Relaxed surfaces of RuGeO4 (Cmmm)

Miller indices refer to the conventional cell with roughly a = 6.3 Å, b = 6.4 Å, c = 2.9 Å. A slab's termination, or an adsorbate's site, needn't be the most stable one. Unless it was free, the lattice is the bulk crystal's, which may come from another functional.

A (010) slab (6 Ge, 24 O and 6 Ru atoms), relaxed in RPBE:
36
Lattice="6.1222 0 0 0 6.4795 0 0 0 23.3747" pbc="T T F"
O 1.531 0 7.227
O 4.592 0 7.227
O 0 2.053 8.27
O 3.061 2.053 8.27
O 0 4.427 8.27
O 3.061 4.427 8.27
Ru 0 0 8.366
Ru 3.061 0 8.366
Ge 1.531 3.24 8.577
Ge 4.592 3.24 8.577
O 1.531 0 9.709
O 4.592 0 9.709
O 1.531 3.24 10.4
O 4.592 3.24 10.4
Ge 1.531 0 11.687
Ge 4.592 0 11.687
O 0 1.226 11.687
O 3.061 1.226 11.687
Ru 0 3.24 11.687
Ru 3.061 3.24 11.687
O 0 5.253 11.687
O 3.061 5.253 11.687
O 1.531 3.24 12.974
O 4.592 3.24 12.974
O 1.531 0 13.666
O 4.592 0 13.666
Ge 1.531 3.24 14.797
Ge 4.592 3.24 14.797
Ru 0 0 15.008
Ru 3.061 0 15.008
O 0 2.053 15.105
O 3.061 2.053 15.105
O 0 4.427 15.105
O 3.061 4.427 15.105
O 1.531 0 16.148
O 4.592 0 16.148

A (010) slab with O added as an adsorbate (6 Ge, 25 O and 6 Ru atoms, net moment 0.8 μB), relaxed in RPBE with the first 22 atoms held:
37
Lattice="6.1222 0 0 0 6.4795 0 0 0 23.3747" pbc="T T F"
O 1.531 0 5.977
O 4.592 0 5.977
O 0 2.053 7.02
O 3.061 2.053 7.02
O 0 4.427 7.02
O 3.061 4.427 7.02
Ru 0 0 7.116
Ru 3.061 0 7.116
Ge 1.531 3.24 7.327
Ge 4.592 3.24 7.327
O 1.531 0 8.459
O 4.592 0 8.459
O 1.531 3.24 9.15
O 4.592 3.24 9.15
Ge 1.531 0 10.437
Ge 4.592 0 10.437
O 0 1.226 10.437
O 3.061 1.226 10.437
Ru 0 3.24 10.437
Ru 3.061 3.24 10.437
O 0 5.253 10.437
O 3.061 5.253 10.437
O 1.529 3.24 11.738
O 4.592 3.24 11.653
O 1.529 0 12.382
O 4.593 0 12.358
Ge 4.591 3.24 13.485
Ru 3.106 0 13.712
Ru 6.074 0 13.726
O 3.142 2.027 13.694
O 6.04 2.029 13.699
O 3.142 4.452 13.694
O 6.04 4.45 13.699
Ge 1.527 3.24 13.788
O 1.532 0 14.749
O 4.59 0 14.935
O 1.539 3.24 15.558

A (010) slab with O added as an adsorbate (6 Ge, 25 O and 6 Ru atoms, net moment 1.6 μB), relaxed in RPBE with the first 22 atoms held:
37
Lattice="6.1222 0 0 0 6.4795 0 0 0 23.3747" pbc="T T F"
O 1.531 0 5.977
O 4.592 0 5.977
O 0 2.053 7.02
O 3.061 2.053 7.02
O 0 4.427 7.02
O 3.061 4.427 7.02
Ru 0 0 7.116
Ru 3.061 0 7.116
Ge 1.531 3.24 7.327
Ge 4.592 3.24 7.327
O 1.531 0 8.459
O 4.592 0 8.459
O 1.531 3.24 9.15
O 4.592 3.24 9.15
Ge 1.531 0 10.437
Ge 4.592 0 10.437
O 0 1.226 10.437
O 3.061 1.226 10.437
Ru 0 3.24 10.437
Ru 3.061 3.24 10.437
O 0 5.253 10.437
O 3.061 5.253 10.437
O 1.519 3.218 11.723
O 4.603 3.218 11.723
O 1.66 0.032 12.348
O 4.462 0.032 12.348
Ru 3.061 0.02 13.634
Ge 1.522 3.295 13.553
Ge 4.6 3.295 13.553
O 3.061 4.472 13.803
O 3.061 2.109 13.875
O 0 4.353 13.867
O 0 1.967 14.057
O 1.665 0.034 15.044
O 4.457 0.034 15.044
Ru 0 0.684 15.479
O 0 1.41 17.001

A (010) slab (6 Ge, 24 O and 6 Ru atoms, net moment 0.1 μB), relaxed in RPBE with the first 22 atoms held:
36
Lattice="6.1222 0 0 0 6.4795 0 0 0 23.3747" pbc="T T F"
O 1.531 0 5.977
O 4.592 0 5.977
O 0 2.053 7.02
O 3.061 2.053 7.02
O 0 4.427 7.02
O 3.061 4.427 7.02
Ru 0 0 7.116
Ru 3.061 0 7.116
Ge 1.531 3.24 7.327
Ge 4.592 3.24 7.327
O 1.531 0 8.459
O 4.592 0 8.459
O 1.531 3.24 9.15
O 4.592 3.24 9.15
Ge 1.531 0 10.437
Ge 4.592 0 10.437
O 0 1.226 10.437
O 3.061 1.226 10.437
Ru 0 3.24 10.437
Ru 3.061 3.24 10.437
O 0 5.253 10.437
O 3.061 5.253 10.437
O 1.497 3.237 11.745
O 4.625 3.237 11.745
O 1.632 0.001 12.303
O 4.49 0.001 12.303
Ru 3.061 0 13.58
Ge 1.506 3.24 13.599
Ge 4.617 3.24 13.599
O 3.061 2.062 13.831
O 3.061 4.421 13.816
O 0 2.03 14.106
O 0 4.447 14.107
O 1.771 0.002 14.936
O 4.351 0.002 14.936
Ru 0 0.007 15.033

A (010) slab with Cl added as an adsorbate (1 Cl, 6 Ge, 24 O and 6 Ru atoms), relaxed in RPBE with the first 22 atoms held:
37
Lattice="6.1222 0 0 0 6.4795 0 0 0 23.3747" pbc="T T F"
O 1.531 0 5.977
O 4.592 0 5.977
O 0 2.053 7.02
O 3.061 2.053 7.02
O 0 4.427 7.02
O 3.061 4.427 7.02
Ru 0 0 7.116
Ru 3.061 0 7.116
Ge 1.531 3.24 7.327
Ge 4.592 3.24 7.327
O 1.531 0 8.459
O 4.592 0 8.459
O 1.531 3.24 9.15
O 4.592 3.24 9.15
Ge 1.531 0 10.437
Ge 4.592 0 10.437
O 0 1.226 10.437
O 3.061 1.226 10.437
Ru 0 3.24 10.437
Ru 3.061 3.24 10.437
O 0 5.253 10.437
O 3.061 5.253 10.437
O 1.531 3.24 11.738
O 4.592 3.24 11.66
O 1.53 6.479 12.384
O 4.592 6.478 12.366
Ge 4.591 3.239 13.484
O 3.122 2.035 13.71
O 6.061 2.036 13.711
O 3.122 4.442 13.713
O 6.061 4.441 13.713
Ru 3.096 6.478 13.712
Ru 6.086 6.478 13.713
Ge 1.531 3.239 13.789
O 1.53 0 14.771
O 4.592 -0.001 14.918
Cl 1.535 3.237 16.014
